Relaxed structures from a DFT study of W substituting for Si at the (211) twin boundary in C11b WSi2

They can include metastable forms and reference structures, such as a clean host or a free molecule. Learned potentials proposed many of the starting structures, and made any amorphous part.

A periodic cell (Si107W55), relaxed in r2SCAN with the first 27 atoms held:
162
Lattice="9.3358 3.9674 0 -2.8725 7.9348 0 0 0 25.8618" pbc="T T T"
W 0.801 2.884 0
Si 3.208 4.11 0
Si 0.976 5.38 0
Si 8.158 5.38 0
W 2.955 6.852 0
Si -1.82 8.077 0
Si 5.362 8.077 0
Si 3.13 9.347 0
W 5.109 10.819 0
Si 2.856 1.69 1.214
Si 5.011 5.657 1.214
Si 7.165 9.625 1.214
W 5.042 3.079 1.57
W 0.015 7.047 1.57
W 7.197 7.046 1.57
Si 0.013 4.447 1.991
Si 7.195 4.447 1.991
Si 2.168 8.414 1.991
Si 0.013 4.447 23.871
Si 7.195 4.447 23.871
Si 2.168 8.414 23.871
W 5.042 3.079 24.292
W 0.015 7.047 24.292
W 7.197 7.046 24.292
Si 2.856 1.69 24.648
Si 5.011 5.657 24.648
Si 7.165 9.625 24.648
Si 0.034 1.905 2.443
Si 2.189 5.872 2.443
Si 4.344 9.84 2.442
W 2.142 3.312 2.957
W 4.297 7.28 2.957
W 6.451 11.247 2.959
Si 4.284 4.708 3.421
Si -0.743 8.676 3.422
Si 6.439 8.675 3.422
Si 4.314 2.174 3.859
Si -0.713 6.141 3.859
Si 6.469 6.141 3.858
W -0.72 3.569 4.342
W 6.461 3.569 4.341
W 1.435 7.537 4.343
Si 1.43 4.982 4.836
Si 8.61 4.983 4.836
Si 3.584 8.951 4.834
Si 1.441 2.44 5.265
Si 3.598 6.408 5.262
Si 5.751 10.376 5.265
W 3.59 3.838 5.765
W -1.434 7.804 5.77
W 5.746 7.803 5.77
Si -1.441 5.235 6.229
Si 5.74 5.235 6.229
Si 0.714 9.203 6.227
Si 5.744 2.702 6.694
Si 0.719 6.665 6.686
Si 7.899 6.665 6.694
W 0.71 4.098 7.164
W 7.895 4.096 7.164
W 2.874 8.069 7.167
Si 5.023 9.458 7.645
Si 0.704 1.525 7.66
Si 2.871 5.491 7.656
Si 2.876 2.95 8.085
Si -2.155 6.919 8.089
Si 5.029 6.914 8.099
W 5.031 4.356 8.581
W -0.003 8.334 8.587
W 7.173 8.333 8.59
Si -0.013 5.763 9.053
Si 7.167 5.753 9.067
Si 2.145 9.73 9.052
Si 0.014 3.225 9.508
Si 7.201 3.212 9.492
Si 2.167 7.185 9.477
W -0.005 0.653 9.973
W 2.165 4.625 9.957
W 4.309 8.559 10.014
Si 2.089 2.071 10.472
Si 4.264 6.046 10.527
Si 6.43 9.994 10.485
Si 4.288 3.482 10.918
Si 6.476 7.438 10.924
Si -0.744 7.458 10.921
W 6.439 4.828 11.359
W -0.716 4.87 11.353
W 1.379 8.834 11.36
Si -0.71 2.281 11.742
Si 1.457 6.252 11.68
Si 3.595 10.211 11.712
W 1.367 1.088 12.931
Si 3.302 2.586 12.931
Si 1.095 3.84 12.931
Si 8.287 3.81 12.932
W 3.492 5.079 12.931
Si -1.678 6.54 12.931
Si 5.53 6.503 12.931
W 3.288 7.846 12.931
W 5.705 9.012 12.931
Si -0.711 2.281 14.12
Si 3.594 10.211 14.149
Si 1.456 6.252 14.181
W 6.438 4.828 14.502
W -0.716 4.87 14.508
W 1.378 8.834 14.501
Si 4.288 3.482 14.944
Si 6.476 7.437 14.937
Si -0.744 7.458 14.941
Si 4.263 6.046 15.335
Si 2.089 2.071 15.39
Si 6.429 9.994 15.377
W 4.308 8.559 15.848
W -0.005 0.652 15.888
W 2.164 4.625 15.905
Si 0.014 3.225 16.354
Si 7.201 3.212 16.37
Si 2.167 7.184 16.385
Si -0.013 5.763 16.808
Si 7.166 5.753 16.794
Si 2.145 9.73 16.81
W 5.03 4.355 17.28
W -0.003 8.334 17.274
W 7.172 8.333 17.271
Si 2.875 2.95 17.776
Si -2.155 6.919 17.772
Si 5.029 6.914 17.763
Si 0.704 1.525 18.202
Si 2.87 5.49 18.206
Si 5.023 9.457 18.217
W 0.71 4.097 18.697
W 7.895 4.096 18.698
W 2.874 8.069 18.695
Si 5.744 2.703 19.167
Si 0.719 6.665 19.175
Si 7.899 6.665 19.168
Si -1.441 5.235 19.633
Si 5.74 5.235 19.632
Si 0.714 9.203 19.635
W 3.59 3.838 20.097
W -1.434 7.804 20.092
W 5.746 7.802 20.092
Si 1.441 2.44 20.596
Si 3.598 6.408 20.6
Si 5.75 10.376 20.597
Si 1.429 4.982 21.026
Si 8.61 4.983 21.025
Si 3.584 8.951 21.027
W -0.72 3.569 21.52
W 6.461 3.569 21.521
W 1.435 7.537 21.519
Si 4.314 2.174 22.003
Si -0.713 6.141 22.003
Si 6.469 6.14 22.004
Si 4.284 4.708 22.44
Si -0.743 8.676 22.439
Si 6.439 8.675 22.439
W 2.142 3.312 22.904
W 4.297 7.279 22.905
W 6.451 11.247 22.903
Si 0.035 1.905 23.418
Si 2.189 5.872 23.418
Si 4.344 9.84 23.42

A periodic cell (Si107W55), relaxed in r2SCAN with the first 27 atoms held:
162
Lattice="9.3358 3.9674 0 -2.8725 7.9348 0 0 0 25.8618" pbc="T T T"
W 0.801 2.884 0
Si 3.208 4.11 0
Si 0.976 5.38 0
Si 8.158 5.38 0
W 2.955 6.852 0
Si -1.82 8.077 0
Si 5.362 8.077 0
Si 3.13 9.347 0
W 5.109 10.819 0
Si 2.856 1.69 1.214
Si 5.011 5.657 1.214
Si 7.165 9.625 1.214
W 5.042 3.079 1.57
W 0.015 7.047 1.57
W 7.197 7.046 1.57
Si 0.013 4.447 1.991
Si 7.195 4.447 1.991
Si 2.168 8.414 1.991
Si 0.013 4.447 23.871
Si 7.195 4.447 23.871
Si 2.168 8.414 23.871
W 5.042 3.079 24.292
W 0.015 7.047 24.292
W 7.197 7.046 24.292
Si 2.856 1.69 24.648
Si 5.011 5.657 24.648
Si 7.165 9.625 24.648
Si 0.029 1.905 2.441
Si 2.184 5.873 2.443
Si 4.336 9.839 2.444
W 2.135 3.313 2.951
W 4.289 7.28 2.954
W 6.443 11.247 2.951
Si 4.275 4.711 3.42
Si -0.752 8.678 3.417
Si 6.428 8.676 3.418
Si 4.303 2.176 3.856
Si -0.724 6.142 3.854
Si 6.456 6.142 3.857
W -0.733 3.57 4.335
W 6.448 3.57 4.336
W 1.422 7.538 4.335
Si 1.415 4.986 4.832
Si 8.594 4.984 4.831
Si 3.565 8.951 4.84
Si 1.426 2.443 5.256
Si 3.577 6.408 5.263
Si 5.732 10.375 5.258
W -1.456 7.804 5.749
W 3.569 3.843 5.759
W 5.725 7.805 5.759
Si -1.464 5.237 6.215
Si 5.714 5.239 6.226
Si 0.691 9.21 6.216
Si 5.719 2.704 6.688
Si 0.698 6.669 6.684
Si 7.876 6.666 6.682
W 0.686 4.099 7.15
W 7.868 4.099 7.151
W 2.841 8.066 7.16
Si 0.683 1.527 7.637
Si 4.986 9.46 7.648
Si 2.829 5.503 7.672
Si 2.841 2.969 8.091
Si -2.183 6.912 8.064
Si 4.99 6.92 8.088
W -0.04 8.344 8.543
W 4.993 4.365 8.577
W 7.14 8.332 8.563
Si -0.026 5.762 9.04
Si 7.135 5.76 9.047
Si 2.115 9.725 9.026
Si -0.02 3.213 9.472
Si 7.165 3.226 9.492
Si 2.101 7.172 9.572
W -0.021 0.65 9.947
W 2.109 4.651 9.991
W 4.272 8.589 9.98
Si 2.083 2.092 10.459
Si 4.21 6.037 10.502
Si 6.382 9.994 10.464
Si -0.796 7.477 10.819
Si 4.257 3.508 10.93
Si 6.391 7.432 10.902
W -0.806 4.807 11.289
W 6.415 4.855 11.337
W 1.366 8.861 11.308
Si -0.752 2.262 11.696
Si 3.568 10.24 11.713
W 1.114 6.325 12.153
Si 3.294 7.776 12.755
W 1.352 1.08 12.918
Si 3.341 2.555 12.945
Si 1.113 3.792 12.855
Si 8.274 3.821 12.891
W 3.519 5.039 12.916
Si -1.669 6.527 12.913
Si 5.502 6.515 12.939
W 5.665 9.017 12.906
Si -0.658 2.278 14.13
Si 3.617 10.189 14.135
Si 1.549 6.21 14.386
W 6.473 4.847 14.502
W -0.673 4.851 14.474
W 1.439 8.788 14.489
Si 4.331 3.473 14.924
Si -0.724 7.454 14.94
Si 6.498 7.456 14.908
Si 2.168 2.049 15.399
Si 4.31 6.016 15.384
Si 6.454 9.987 15.362
W 0.043 0.652 15.891
W 4.351 8.581 15.895
W 2.224 4.582 15.98
Si 7.235 3.218 16.348
Si 0.058 3.216 16.355
Si 2.231 7.203 16.427
Si 0.029 5.75 16.815
Si 7.202 5.756 16.79
Si 2.181 9.721 16.795
W 5.065 4.355 17.28
W 0.036 8.32 17.29
W 7.219 8.33 17.263
Si 2.915 2.925 17.803
Si -2.124 6.914 17.77
Si 5.067 6.912 17.777
Si 0.736 1.518 18.204
Si 2.905 5.486 18.236
Si 5.047 9.457 18.198
W 0.737 4.089 18.713
W 7.923 4.093 18.7
W 2.901 8.065 18.721
Si 5.774 2.695 19.171
Si 0.746 6.659 19.181
Si 7.927 6.663 19.166
Si -1.418 5.231 19.631
Si 5.767 5.23 19.634
Si 0.739 9.194 19.645
W 3.617 3.831 20.108
W -1.414 7.799 20.099
W 5.771 7.802 20.095
Si 1.46 2.436 20.602
Si 3.619 6.406 20.607
Si 5.77 10.374 20.596
Si 1.447 4.979 21.031
Si 8.628 4.981 21.024
Si 3.606 8.951 21.035
W -0.706 3.565 21.526
W 6.478 3.567 21.526
W 1.451 7.532 21.529
Si 4.328 2.171 22.007
Si -0.701 6.138 22.003
Si 6.482 6.14 22.003
Si 4.296 4.708 22.444
Si -0.733 8.674 22.441
Si 6.451 8.676 22.44
W 2.152 3.312 22.909
W 4.308 7.281 22.91
W 6.461 11.247 22.907
Si 0.042 1.904 23.421
Si 2.198 5.87 23.425
Si 4.352 9.84 23.424

A periodic cell (Si107W55), relaxed in r2SCAN with the first 27 atoms held:
162
Lattice="9.3358 3.9674 0 -2.8725 7.9348 0 0 0 25.8618" pbc="T T T"
W 0.801 2.884 0
Si 3.208 4.11 0
Si 0.976 5.38 0
Si 8.158 5.38 0
W 2.955 6.852 0
Si -1.82 8.077 0
Si 5.362 8.077 0
Si 3.13 9.347 0
W 5.109 10.819 0
Si 2.856 1.69 1.214
Si 5.011 5.657 1.214
Si 7.165 9.625 1.214
W 5.042 3.079 1.57
W 0.015 7.047 1.57
W 7.197 7.046 1.57
Si 0.013 4.447 1.991
Si 7.195 4.447 1.991
Si 2.168 8.414 1.991
Si 0.013 4.447 23.871
Si 7.195 4.447 23.871
Si 2.168 8.414 23.871
W 5.042 3.079 24.292
W 0.015 7.047 24.292
W 7.197 7.046 24.292
Si 2.856 1.69 24.648
Si 5.011 5.657 24.648
Si 7.165 9.625 24.648
Si 0.039 1.909 2.44
Si 2.194 5.878 2.437
Si 4.348 9.845 2.439
W 2.149 3.32 2.95
W 4.305 7.289 2.949
W 6.458 11.255 2.953
Si 4.29 4.716 3.421
Si -0.737 8.685 3.421
Si 6.445 8.685 3.42
Si 4.322 2.18 3.854
Si 6.476 6.15 3.856
Si -0.706 6.151 3.858
W -0.713 3.579 4.332
W 6.472 3.58 4.339
W 1.442 7.55 4.335
Si 1.44 5.001 4.819
Si 8.621 4.995 4.832
Si 3.594 8.965 4.831
Si 1.454 2.456 5.258
Si 3.609 6.425 5.251
Si 5.762 10.389 5.264
W 3.604 3.85 5.754
W -1.425 7.819 5.761
W 5.759 7.821 5.761
Si -1.43 5.254 6.225
Si 5.756 5.251 6.218
Si 0.724 9.223 6.23
Si 5.757 2.715 6.69
Si 0.724 6.697 6.696
Si 7.911 6.68 6.68
W 0.727 4.128 7.129
W 7.912 4.114 7.163
W 2.883 8.083 7.152
Si 0.741 1.545 7.646
Si 2.896 5.516 7.585
Si 5.034 9.478 7.656
Si 2.87 2.954 8.13
Si -2.137 6.942 8.099
Si 5.05 6.94 8.085
W 5.044 4.387 8.562
W 7.207 8.346 8.584
W 0.006 8.37 8.589
Si 0.001 5.804 9.066
Si 7.177 5.772 9.065
Si 2.151 9.745 9.053
Si 0.011 3.247 9.399
Si 7.211 3.226 9.51
Si 2.199 7.229 9.492
W 2.195 4.682 9.883
W 0.008 0.666 9.959
W 4.34 8.6 9.966
Si 4.3 6.045 10.466
Si 6.457 9.993 10.489
Si 4.309 3.47 10.874
Si -0.717 7.521 10.936
Si 6.475 7.451 10.944
W 1.877 2.369 10.969
W 6.444 4.84 11.347
W 1.451 8.816 11.349
W -0.691 4.857 11.366
Si 1.482 6.255 11.708
Si 3.615 10.207 11.728
Si -0.7 2.271 11.777
W 3.501 5.001 12.927
Si -1.691 6.474 12.943
Si 5.475 6.495 12.923
Si 3.257 7.769 12.946
W 5.659 8.986 12.945
Si 3.409 2.493 12.97
Si 8.269 3.769 12.989
W 1.332 0.994 13.109
Si 1.139 3.783 13.219
Si -0.758 2.231 14.143
Si 1.42 6.226 14.136
Si 3.58 10.177 14.141
W -0.758 4.818 14.543
W 6.407 4.822 14.514
W 1.397 8.771 14.536
Si 6.427 7.418 14.937
Si 4.287 3.451 14.964
Si -0.747 7.383 14.988
Si 2.103 2.023 15.409
Si 4.248 5.997 15.376
Si 6.399 9.966 15.39
W -0.016 0.622 15.921
W 2.141 4.576 15.873
W 4.294 8.555 15.897
Si -0.011 3.182 16.384
Si 7.179 3.194 16.365
Si 2.16 7.148 16.376
Si -0.024 5.722 16.823
Si 7.151 5.731 16.807
Si 2.13 9.694 16.814
W 5.004 4.339 17.291
W -0.013 8.298 17.3
W 7.16 8.303 17.291
Si 2.86 2.924 17.786
Si -2.169 6.889 17.786
Si 5.014 6.893 17.78
Si 0.696 1.498 18.221
Si 2.851 5.465 18.218
Si 5.001 9.436 18.21
W 0.705 4.074 18.711
W 7.878 4.074 18.711
W 2.854 8.04 18.709
Si 5.734 2.678 19.177
Si 0.708 6.644 19.182
Si 7.886 6.644 19.177
Si -1.454 5.215 19.64
Si 5.729 5.217 19.64
Si 0.703 9.183 19.645
W 3.581 3.818 20.104
W -1.445 7.785 20.105
W 5.735 7.786 20.103
Si 1.433 2.423 20.606
Si 3.587 6.392 20.603
Si 5.741 10.359 20.603
Si 1.422 4.969 21.032
Si 8.602 4.969 21.03
Si 3.576 8.937 21.03
W -0.726 3.556 21.526
W 6.455 3.556 21.527
W 1.429 7.524 21.528
Si 4.309 2.163 22.008
Si -0.719 6.13 22.007
Si 6.462 6.131 22.006
Si 4.279 4.701 22.443
Si -0.748 8.668 22.444
Si 6.433 8.668 22.443
W 2.138 3.305 22.908
W 4.292 7.272 22.908
W 6.446 11.24 22.908
Si 0.032 1.899 23.422
Si 2.187 5.866 23.423
Si 4.341 9.833 23.422

A periodic cell (Si107W55), relaxed in r2SCAN with the first 27 atoms held:
162
Lattice="9.3358 3.9674 0 -2.8725 7.9348 0 0 0 25.8618" pbc="T T T"
W 0.801 2.884 0
Si 3.208 4.11 0
Si 0.976 5.38 0
Si 8.158 5.38 0
W 2.955 6.852 0
Si -1.82 8.077 0
Si 5.362 8.077 0
Si 3.13 9.347 0
W 5.109 10.819 0
Si 2.856 1.69 1.214
Si 5.011 5.657 1.214
Si 7.165 9.625 1.214
W 5.042 3.079 1.57
W 0.015 7.047 1.57
W 7.197 7.046 1.57
Si 0.013 4.447 1.991
Si 7.195 4.447 1.991
Si 2.168 8.414 1.991
Si 0.013 4.447 23.871
Si 7.195 4.447 23.871
Si 2.168 8.414 23.871
W 5.042 3.079 24.292
W 0.015 7.047 24.292
W 7.197 7.046 24.292
Si 2.856 1.69 24.648
Si 5.011 5.657 24.648
Si 7.165 9.625 24.648
Si 0.036 1.905 2.445
Si 2.189 5.872 2.447
Si 4.343 9.839 2.447
W 2.144 3.313 2.96
W 4.296 7.279 2.96
W 6.453 11.248 2.958
Si 4.285 4.708 3.428
Si -0.741 8.677 3.425
Si 6.439 8.675 3.423
Si 4.315 2.174 3.865
Si -0.71 6.141 3.861
Si 6.469 6.14 3.862
W -0.717 3.569 4.343
W 6.462 3.567 4.344
W 1.435 7.536 4.345
Si 1.433 4.983 4.843
Si 8.613 4.982 4.838
Si 3.584 8.949 4.844
Si 1.447 2.441 5.27
Si 3.595 6.406 5.275
Si 5.753 10.374 5.266
W 3.593 3.836 5.777
W -1.432 7.804 5.769
W 5.747 7.802 5.765
Si -1.437 5.235 6.228
Si 5.74 5.232 6.236
Si 0.715 9.204 6.243
Si 5.744 2.696 6.702
Si 0.723 6.666 6.701
Si 7.904 6.665 6.691
W 0.723 4.098 7.171
W 7.894 4.096 7.161
W 2.867 8.061 7.17
Si 0.718 1.522 7.659
Si 2.865 5.487 7.688
Si 5.018 9.46 7.653
Si 2.878 2.949 8.123
Si -2.145 6.916 8.089
Si 5.027 6.915 8.088
W 5.023 4.361 8.606
W 0.003 8.329 8.596
W 7.18 8.331 8.568
Si 7.18 5.76 9.048
Si 0.003 5.758 9.067
Si 2.133 9.725 9.086
Si 0.03 3.219 9.498
Si 7.199 3.221 9.498
Si 2.168 7.195 9.535
W 0.009 0.648 9.957
W 2.158 4.603 10.029
W 4.318 8.59 9.958
Si 2.11 2.029 10.535
Si 4.277 6.041 10.494
Si 6.409 10 10.465
Si -0.745 7.431 10.936
Si 6.442 7.46 10.889
Si 4.364 3.481 10.984
W -0.784 4.857 11.323
W 6.463 4.864 11.349
W 1.442 8.821 11.412
Si -0.758 2.244 11.675
Si 3.617 10.194 11.717
Si 1.463 6.264 11.75
W 1.173 0.961 12.931
W 2.855 2.795 12.93
Si 8.213 3.775 12.932
Si 0.757 3.854 12.931
W 3.688 5.171 12.93
Si -1.726 6.474 12.931
Si 5.63 6.569 12.931
Si 3.283 7.791 12.932
W 5.646 9.017 12.931
Si 1.462 6.264 14.112
Si 3.616 10.193 14.144
Si -0.759 2.243 14.187
W -0.785 4.857 14.539
W 6.462 4.863 14.513
W 1.44 8.821 14.45
Si 4.362 3.481 14.878
Si -0.746 7.431 14.926
Si 6.441 7.46 14.973
Si 2.11 2.029 15.327
Si 4.276 6.041 15.368
Si 6.408 10 15.396
W 2.157 4.602 15.832
W 0.008 0.648 15.905
W 4.316 8.59 15.903
Si 2.167 7.195 16.327
Si 0.029 3.218 16.364
Si 7.198 3.22 16.363
Si 0.002 5.758 16.795
Si 7.18 5.76 16.813
Si 2.132 9.725 16.776
W 5.022 4.361 17.255
W 0.002 8.329 17.265
W 7.179 8.331 17.294
Si 2.877 2.949 17.739
Si -2.146 6.916 17.773
Si 5.027 6.915 17.773
Si 0.717 1.522 18.203
Si 2.864 5.487 18.174
Si 5.017 9.46 18.208
W 0.722 4.098 18.691
W 7.894 4.096 18.701
W 2.867 8.061 18.692
Si 5.743 2.696 19.159
Si 0.722 6.666 19.161
Si 7.903 6.665 19.171
Si -1.437 5.234 19.634
Si 5.739 5.232 19.625
Si 0.715 9.204 19.619
W 3.592 3.836 20.085
W -1.432 7.804 20.093
W 5.746 7.802 20.097
Si 1.446 2.441 20.592
Si 3.595 6.406 20.587
Si 5.753 10.374 20.596
Si 1.433 4.983 21.019
Si 8.612 4.982 21.023
Si 3.583 8.949 21.018
W -0.717 3.568 21.519
W 6.463 3.567 21.518
W 1.435 7.536 21.517
Si 4.314 2.174 21.997
Si -0.71 6.141 22.001
Si 6.469 6.139 21.999
Si 4.285 4.708 22.433
Si -0.741 8.677 22.436
Si 6.439 8.675 22.438
W 2.144 3.313 22.902
W 4.297 7.279 22.902
W 6.453 11.247 22.904
Si 0.036 1.905 23.416
Si 2.189 5.872 23.415
Si 4.343 9.839 23.414

A slab (Si107W55), relaxed in r2SCAN with the first 27 atoms held:
162
Lattice="9.3358 3.9674 0 -2.8725 7.9348 0 0 0 38.05" pbc="T T F"
Si 0.029 4.459 16.328
Si 7.211 4.459 16.328
Si 2.183 8.426 16.328
W 5.057 3.091 16.752
W 0.03 7.058 16.752
W 7.212 7.058 16.752
Si 2.868 1.698 17.099
Si 5.023 5.665 17.099
Si 7.177 9.633 17.099
W 0.805 2.892 18.322
Si 3.208 4.113 18.301
Si 0.98 5.388 18.327
Si 8.161 5.387 18.327
W 2.959 6.859 18.322
Si -1.819 8.081 18.301
Si 5.363 8.081 18.301
Si 3.134 9.355 18.327
W 5.113 10.826 18.322
Si 2.838 1.694 19.545
Si 4.993 5.662 19.545
Si 7.147 9.629 19.545
W 5.024 3.082 19.888
W -0.003 7.05 19.888
W 7.179 7.05 19.888
Si 0.002 4.45 20.311
Si 7.183 4.449 20.311
Si 2.156 8.417 20.311
Si 1.235 6.332 6.494
Si 8.417 6.332 6.494
Si 3.39 10.3 6.494
W -0.725 4.819 7.057
W 6.457 4.819 7.057
W 1.43 8.787 7.057
Si 4.274 3.494 7.413
Si -0.753 7.462 7.413
Si 6.428 7.462 7.413
Si 2.178 2.005 7.846
Si 4.333 5.972 7.846
Si 6.487 9.94 7.846
W 0.004 0.66 8.361
W 2.159 4.627 8.361
W 4.313 8.595 8.361
Si 0.028 3.202 8.73
Si 7.21 3.202 8.73
Si 2.183 7.17 8.73
Si 0.005 5.776 9.274
Si 7.186 5.776 9.274
Si 2.159 9.743 9.274
W 5.041 4.364 9.784
W 0.014 8.332 9.784
W 7.196 8.332 9.784
Si 2.884 2.96 10.198
Si -2.143 6.927 10.198
Si 5.039 6.927 10.198
Si 0.731 1.537 10.644
Si 2.886 5.504 10.644
Si 5.04 9.472 10.644
W 0.737 4.106 11.154
W 7.919 4.106 11.154
W 2.892 8.074 11.154
Si 5.769 2.704 11.621
Si 0.742 6.672 11.621
Si 7.923 6.672 11.621
Si -1.42 5.253 12.089
Si 5.761 5.253 12.089
Si 0.734 9.22 12.089
W 3.609 3.849 12.567
W -1.418 7.816 12.567
W 5.763 7.816 12.567
Si 1.462 2.45 13.047
Si 3.617 6.418 13.047
Si 5.771 10.385 13.047
Si 1.448 4.995 13.471
Si 8.629 4.995 13.471
Si 3.602 8.962 13.471
W -0.699 3.582 13.981
W 6.483 3.582 13.981
W 1.456 7.549 13.981
Si 4.333 2.186 14.457
Si -0.694 6.153 14.457
Si 6.487 6.153 14.457
Si 4.301 4.723 14.888
Si -0.726 8.69 14.889
Si 6.455 8.69 14.889
W 2.158 3.325 15.371
W 4.313 7.293 15.371
W 6.467 11.26 15.371
Si 0.05 1.916 15.87
Si 2.204 5.884 15.87
Si 4.358 9.851 15.87
Si 0.023 1.909 20.769
Si 2.177 5.877 20.77
Si 4.331 9.844 20.771
W 2.13 3.318 21.28
W 4.283 7.284 21.281
W 6.438 11.252 21.28
Si -0.756 8.68 21.75
Si 4.271 4.714 21.752
Si 6.424 8.68 21.75
Si 4.303 2.178 22.185
Si -0.724 6.144 22.183
Si 6.456 6.143 22.186
W -0.732 3.572 22.657
W 6.449 3.573 22.659
W 1.421 7.54 22.657
Si 1.416 4.99 23.167
Si 8.597 4.989 23.167
Si 3.567 8.956 23.173
Si 1.433 2.445 23.587
Si 3.585 6.411 23.592
Si 5.739 10.378 23.589
W 3.58 3.846 24.091
W -1.446 7.809 24.086
W 5.733 7.807 24.087
Si -1.451 5.238 24.553
Si 5.727 5.241 24.564
Si 0.704 9.213 24.555
Si 5.73 2.702 25.03
Si 0.711 6.669 25.028
Si 7.885 6.664 25.027
W 0.702 4.098 25.477
W 7.884 4.101 25.481
W 2.854 8.068 25.48
Si 0.711 1.534 25.959
Si 2.853 5.507 25.983
Si 5.009 9.469 25.964
Si 2.858 2.967 26.445
Si -2.168 6.913 26.425
Si 5.006 6.918 26.439
W 5.012 4.356 26.911
W -0.007 8.33 26.886
W 7.161 8.315 26.883
Si -0.015 5.749 27.383
Si 7.166 5.753 27.407
Si 2.142 9.718 27.376
Si -0.019 3.194 27.849
Si 7.164 3.214 27.867
Si 2.111 7.155 27.944
W -0.002 0.639 28.272
W 2.118 4.633 28.297
W 4.285 8.583 28.272
Si 2.143 2.083 28.793
Si 4.262 6.028 28.808
Si 6.425 9.983 28.779
Si -0.72 7.417 29.222
Si 6.447 7.41 29.299
Si 4.323 3.464 29.351
W -0.755 4.864 29.642
W 6.454 4.879 29.698
W 1.411 8.843 29.683
Si -0.707 2.235 30.236
Si 3.594 10.188 30.217
Si 1.344 3.744 30.667
Si 8.629 3.724 30.652
W 1.146 6.367 30.743
Si 3.476 7.692 30.695
W 1.467 1.079 30.987
W 3.48 5.115 31.015
W 5.73 9.037 30.991
Si 5.548 6.582 31.53
Si 3.386 2.635 31.571
Si -1.434 6.451 31.561

A slab (Si107W55), relaxed in r2SCAN with the first 27 atoms held:
162
Lattice="9.3358 3.9674 0 -2.8725 7.9348 0 0 0 38.05" pbc="T T F"
Si 0.029 4.459 16.328
Si 7.211 4.459 16.328
Si 2.183 8.426 16.328
W 5.057 3.091 16.752
W 0.03 7.058 16.752
W 7.212 7.058 16.752
Si 2.868 1.698 17.099
Si 5.023 5.665 17.099
Si 7.177 9.633 17.099
W 0.805 2.892 18.322
Si 3.208 4.113 18.301
Si 0.98 5.388 18.327
Si 8.161 5.387 18.327
W 2.959 6.859 18.322
Si -1.819 8.081 18.301
Si 5.363 8.081 18.301
Si 3.134 9.355 18.327
W 5.113 10.826 18.322
Si 2.838 1.694 19.545
Si 4.993 5.662 19.545
Si 7.147 9.629 19.545
W 5.024 3.082 19.888
W -0.003 7.05 19.888
W 7.179 7.05 19.888
Si 0.002 4.45 20.311
Si 7.183 4.449 20.311
Si 2.156 8.417 20.311
Si 1.235 6.332 6.495
Si 8.416 6.332 6.495
Si 3.389 10.3 6.495
W -0.725 4.819 7.057
W 6.456 4.819 7.057
W 1.429 8.787 7.057
Si 4.274 3.494 7.413
Si -0.753 7.462 7.413
Si 6.428 7.462 7.413
Si 2.178 2.005 7.846
Si 4.332 5.972 7.846
Si 6.487 9.94 7.846
W 0.004 0.66 8.361
W 2.158 4.627 8.361
W 4.313 8.595 8.361
Si 0.028 3.202 8.73
Si 7.209 3.202 8.73
Si 2.182 7.17 8.73
Si 0.004 5.776 9.274
Si 7.186 5.776 9.274
Si 2.159 9.743 9.274
W 5.041 4.364 9.784
W 0.014 8.332 9.784
W 7.196 8.332 9.784
Si 2.884 2.96 10.198
Si -2.143 6.927 10.198
Si 5.038 6.927 10.198
Si 0.731 1.537 10.644
Si 2.885 5.504 10.644
Si 5.04 9.472 10.644
W 0.737 4.106 11.154
W 7.918 4.106 11.154
W 2.891 8.074 11.154
Si 5.769 2.704 11.621
Si 0.742 6.671 11.621
Si 7.923 6.671 11.621
Si -1.421 5.253 12.089
Si 5.761 5.253 12.089
Si 0.734 9.22 12.089
W 3.608 3.848 12.567
W -1.419 7.816 12.567
W 5.763 7.816 12.567
Si 1.462 2.45 13.047
Si 3.616 6.418 13.047
Si 5.771 10.385 13.047
Si 1.448 4.995 13.471
Si 8.629 4.995 13.471
Si 3.602 8.962 13.471
W -0.699 3.582 13.981
W 6.483 3.582 13.981
W 1.456 7.549 13.981
Si 4.332 2.186 14.457
Si -0.695 6.153 14.457
Si 6.487 6.153 14.457
Si 4.301 4.723 14.888
Si -0.726 8.69 14.888
Si 6.455 8.69 14.888
W 2.158 3.325 15.372
W 4.313 7.293 15.372
W 6.467 11.26 15.372
Si 0.05 1.916 15.87
Si 2.204 5.883 15.87
Si 4.358 9.851 15.87
Si 0.023 1.91 20.768
Si 2.177 5.877 20.768
Si 4.331 9.845 20.769
W 2.13 3.317 21.282
W 4.284 7.285 21.281
W 6.439 11.252 21.281
Si 4.271 4.712 21.749
Si 6.425 8.68 21.749
Si -0.757 8.68 21.751
Si 4.303 2.176 22.183
Si -0.725 6.144 22.183
Si 6.457 6.144 22.183
W -0.732 3.572 22.66
W 6.449 3.572 22.659
W 1.422 7.538 22.659
Si 1.415 4.989 23.165
Si 8.597 4.988 23.166
Si 3.569 8.957 23.167
Si 1.431 2.445 23.589
Si 3.586 6.412 23.588
Si 5.74 10.38 23.588
W 3.58 3.843 24.089
W -1.447 7.81 24.087
W 5.733 7.81 24.085
Si -1.453 5.24 24.557
Si 5.732 5.239 24.56
Si 0.703 9.206 24.557
Si 5.733 2.701 25.027
Si 0.704 6.669 25.029
Si 7.885 6.664 25.02
W 0.703 4.101 25.488
W 7.885 4.101 25.484
W 2.855 8.07 25.48
Si 0.705 1.538 25.964
Si 2.862 5.505 25.959
Si 5.015 9.47 25.958
Si 2.865 2.959 26.436
Si -2.156 6.918 26.447
Si 5.015 6.923 26.43
W 5.013 4.358 26.899
W -0.007 8.332 26.901
W 7.163 8.313 26.888
Si -0.025 5.744 27.41
Si 7.155 5.753 27.397
Si 2.146 9.732 27.401
Si -0.023 3.212 27.856
Si 7.168 3.21 27.86
Si 2.127 7.173 27.859
W -0.014 0.655 28.285
W 2.154 4.608 28.28
W 4.288 8.583 28.273
Si 2.136 2.08 28.799
Si 4.296 6.033 28.781
Si 6.443 9.976 28.771
Si 4.322 3.472 29.335
Si 6.453 7.412 29.312
W -0.682 7.439 29.474
W -0.732 4.865 29.708
W 6.455 4.879 29.673
W 1.45 8.868 29.719
Si -0.749 2.272 30.23
Si 3.625 10.208 30.243
Si 1.489 6.216 30.262
Si 1.398 3.767 30.669
Si 8.536 3.772 30.69
Si 3.57 7.725 30.656
W 3.578 5.09 31.012
W 5.739 9.036 31.006
W 1.385 1.154 31.084
Si 5.557 6.573 31.544
Si 3.39 2.673 31.637
Si -1.799 6.654 31.784
